Relaxed surfaces of KIn2Sb2 (R-3m)

Miller indices refer to the conventional cell with roughly a = 4.5 Å, c = 29.7 Å. A slab's termination, or an adsorbate's site, needn't be the most stable one. Unless it was free, the lattice is the bulk crystal's, which may come from another functional.

A (01-15) slab (10 In, 5 K and 10 Sb atoms), relaxed in r2SCAN+rVV10:
25
Lattice="4.5882 0 0 2.2941 11.6969 0 0 0 30.311" pbc="T T F"
Sb 4.588 8.813 7.792
In 4.588 11.513 8.476
K 4.588 5.171 8.605
Sb 4.588 1.339 9.174
In 2.294 8.496 9.499
Sb 2.294 6.118 11.016
In 2.294 10.814 11.184
K 2.294 2.642 11.798
In 4.588 6.242 12.701
Sb 4.588 10.949 12.804
Sb 4.588 3.887 14.276
In 4.588 8.56 14.373
K 4.588 0.448 15.155
In 2.294 4.034 15.938
Sb 2.294 8.707 16.035
Sb 2.294 1.645 17.507
In 2.294 6.352 17.61
K 4.588 9.952 18.513
In 4.588 1.779 19.127
Sb 4.588 6.476 19.295
In 4.588 4.098 20.812
Sb 2.294 11.254 21.137
K 2.294 7.423 21.706
In 2.294 1.08 21.835
Sb 2.294 3.78 22.519

A (01-18) slab (24 In, 12 K and 24 Sb atoms), relaxed in r2SCAN+rVV10:
60
Lattice="9.1764 0 0 0 14.326 0 0 0 31.6153" pbc="T T F"
K 0 0.771 7.7
Sb 4.588 4.046 7.881
Sb 0 4.143 7.928
In 4.588 6.477 9.212
In 0 6.538 9.312
In 2.317 3.289 9.443
In 6.859 3.289 9.443
Sb 2.316 0.58 10.256
Sb 6.86 0.58 10.256
Sb 2.323 7.78 10.327
Sb 6.853 7.78 10.327
K 2.32 11.391 10.557
K 6.857 11.391 10.557
In 2.312 5.101 11.667
In 6.864 5.101 11.667
In 0 0.338 11.91
In 4.588 0.326 11.959
K 0 8.426 13.137
Sb 0 12.04 13.065
Sb 4.588 12.021 13.088
Sb 0 4.85 13.248
K 4.588 8.416 13.163
Sb 4.588 4.858 13.295
In 0 2.139 14.148
In 4.588 2.135 14.161
In 2.285 11.736 14.72
In 6.891 11.736 14.72
Sb 2.288 1.897 15.804
Sb 6.888 1.897 15.804
K 2.272 5.509 15.808
K 6.905 5.509 15.808
Sb 2.288 9.122 15.811
Sb 6.888 9.122 15.811
In 2.285 13.608 16.896
In 6.891 13.608 16.896
In 0 8.879 17.467
In 4.588 8.884 17.454
Sb 4.588 6.16 18.32
Sb 0 6.168 18.368
K 0 2.592 18.479
K 4.588 2.603 18.453
Sb 4.588 13.323 18.528
Sb 0 13.305 18.55
In 0 10.681 19.706
In 4.588 10.693 19.657
In 2.312 5.917 19.948
In 6.864 5.917 19.948
K 2.32 13.953 21.058
K 6.857 13.953 21.058
Sb 2.323 3.238 21.289
Sb 6.853 3.238 21.289
Sb 2.316 10.438 21.36
Sb 6.86 10.438 21.36
In 2.317 7.73 22.173
In 6.859 7.73 22.173
In 0 4.481 22.303
In 4.588 4.542 22.403
Sb 0 6.875 23.687
Sb 4.588 6.972 23.734
K 0 10.247 23.915
